Relaxed structures: PtAgBi2

Films of PtAgBi2 were cut with (10-10) or (11-20) faces. Each has the bulk's composition, and bare surfaces. The in-plane lattice was held at the bulk's, and all atoms relaxed.

The (10-10) surface of PtAgBi2 (P-3m1), 11.5 Å film, relaxed in r2SCAN:
12
Lattice="4.4531 0 0 0 5.7148 0 0 0 23.2271" pbc="T T F"
Bi 0 1.174 6.605
Ag 2.227 3.008 7.618
Pt 2.227 0.164 7.861
Bi 0 4.514 8.923
Bi 2.227 1.282 10.417
Pt 0 0 11.614
Ag 0 2.857 11.614
Bi 2.227 4.433 12.81
Bi 0 1.201 14.304
Pt 2.227 5.551 15.366
Ag 2.227 2.707 15.609
Bi 0 4.541 16.622

The (10-10) surface of PtAgBi2 (P-3m1), 11.5 Å film, relaxed in PBEsol:
12
Lattice="4.4296 0 0 0 5.6124 0 0 0 23.2271" pbc="T T F"
Bi 0 1.191 6.657
Ag 2.215 2.932 7.665
Pt 2.215 0.125 7.873
Bi 0 4.382 8.958
Bi 2.215 1.278 10.409
Pt 0 0 11.614
Ag 0 2.806 11.614
Bi 2.215 4.334 12.818
Bi 0 1.23 14.269
Pt 2.215 5.487 15.354
Ag 2.215 2.68 15.563
Bi 0 4.422 16.57

The (10-10) surface of PtAgBi2 (P-3m1), 11.5 Å film, relaxed in r2SCAN+SOC:
12
Lattice="4.4507 0 0 0 5.7323 0 0 0 23.2271" pbc="T T F"
Bi 0 1.109 6.564
Ag 2.225 2.967 7.623
Pt 2.225 0.111 7.853
Bi 0 4.504 8.941
Bi 2.225 1.272 10.421
Pt 0 0 11.614
Ag 0 2.866 11.614
Bi 2.225 4.46 12.806
Bi 0 1.229 14.286
Pt 2.225 5.621 15.374
Ag 2.225 2.765 15.604
Bi 0 4.624 16.663

The (11-20) surface of PtAgBi2 (P-3m1), 8.9 Å film, relaxed in r2SCAN:
16
Lattice="5.7148 0 0 0 7.7129 0 0 0 19.6427" pbc="T T F"
Bi 4.762 1.336 6.393
Bi 0.952 6.377 6.393
Ag 2.857 3.856 6.686
Pt 0 3.856 6.849
Ag 2.857 0 8.198
Pt 0 0 8.75
Bi 1.311 2.495 8.832
Bi 4.404 5.218 8.832
Bi 4.404 1.362 10.81
Bi 1.311 6.351 10.81
Pt 0 3.856 10.892
Ag 2.857 3.856 11.445
Pt 0 0 12.793
Ag 2.857 0 12.957
Bi 0.952 2.521 13.25
Bi 4.762 5.192 13.25

The (11-20) surface of PtAgBi2 (P-3m1), 8.9 Å film, relaxed in PBEsol:
16
Lattice="5.6124 0 0 0 7.6723 0 0 0 19.6427" pbc="T T F"
Bi 4.622 1.343 6.425
Bi 0.99 6.329 6.425
Ag 2.806 3.836 6.686
Pt 0 3.836 6.86
Ag 2.806 0 8.272
Pt 0 0 8.736
Bi 1.319 2.49 8.845
Bi 4.294 5.182 8.845
Bi 4.294 1.346 10.798
Bi 1.319 6.326 10.798
Pt 0 3.836 10.907
Ag 2.806 3.836 11.371
Pt 0 0 12.783
Ag 2.806 0 12.956
Bi 0.99 2.493 13.218
Bi 4.622 5.179 13.218

The (11-20) surface of PtAgBi2 (P-3m1), 8.9 Å film, relaxed in r2SCAN+SOC:
16
Lattice="5.7323 0 0 0 7.7088 0 0 0 19.6427" pbc="T T F"
Bi 4.759 1.355 6.375
Bi 0.974 6.354 6.375
Ag 2.866 3.854 6.682
Pt 0 3.854 6.86
Ag 2.866 0 8.218
Pt 0 0 8.721
Bi 1.314 2.499 8.853
Bi 4.419 5.21 8.853
Bi 4.419 1.355 10.789
Bi 1.314 6.354 10.789
Pt 0 3.854 10.922
Ag 2.866 3.854 11.425
Pt 0 0 12.783
Ag 2.866 0 12.961
Bi 0.974 2.5 13.268
Bi 4.759 5.209 13.268
